Relaxed structures: CsVS2

A uniaxial stress strained CsVS2 along [010]. Positive strain is tensile. Indices refer to the conventional cell of the ordered crystal (C2/c). The atoms and the rest of the lattice relaxed, so that the only stress is the imposed one.

CsVS2 (C2/c), spin-polarized, relaxed in PBEsol:
{"group": "C2/c", "cell": {"a": 7.315, "b": 12.261, "c": 5.538, "beta": 111.61}, "sites": [["Cs", "4e", 0, 0.1516, 0.75], ["S", "8f", 0.1835, 0.4014, 0.5929], ["V", "4e", 0, 0.4983, 0.25]]}

CsVS2 (C2/c), -1% uniaxial strain along [010], spin-polarized, relaxed in PBEsol:
{"group": "C2/c", "cell": {"a": 7.345, "b": 12.141, "c": 5.539, "beta": 111.54}, "sites": [["Cs", "4e", 0, 0.1506, 0.75], ["S", "8f", 0.1831, 0.4007, 0.5929], ["V", "4e", 0, 0.4983, 0.25]]}

CsVS2 (C2/c), -2% uniaxial strain along [010], spin-polarized, relaxed in PBEsol:
{"group": "C2/c", "cell": {"a": 7.379, "b": 12.018, "c": 5.54, "beta": 111.46}, "sites": [["Cs", "4e", 0, 0.1496, 0.75], ["S", "8f", 0.1828, 0.4001, 0.5929], ["V", "4e", 0, 0.4981, 0.25]]}

CsVS2 (C2/c), -3% uniaxial strain along [010], spin-polarized, relaxed in PBEsol:
{"group": "C2/c", "cell": {"a": 7.412, "b": 11.895, "c": 5.542, "beta": 111.41}, "sites": [["Cs", "4e", 0, 0.1484, 0.75], ["S", "8f", 0.1824, 0.3994, 0.593], ["V", "4e", 0, 0.498, 0.25]]}

CsVS2 (C2/c), -3% uniaxial strain along [010], spin-polarized, relaxed in r2SCAN (doubtful):
{"group": "C2/c", "cell": {"a": 7.573, "b": 12.179, "c": 5.569, "beta": 111.15}, "sites": [["Cs", "4e", 0, 0.1488, 0.75], ["S", "8f", 0.1792, 0.4006, 0.5923], ["V", "4e", 0, 0.498, 0.25]]}

CsVS2 (C2/c), -3% uniaxial strain along [010], other dimensions held, spin-polarized, relaxed in PBEsol:
{"group": "C2/c", "cell": {"a": 7.314, "b": 11.895, "c": 5.538, "beta": 111.62}, "sites": [["Cs", "4e", 0, 0.1494, 0.75], ["S", "8f", 0.1844, 0.3992, 0.5936], ["V", "4e", 0, 0.498, 0.25]]}
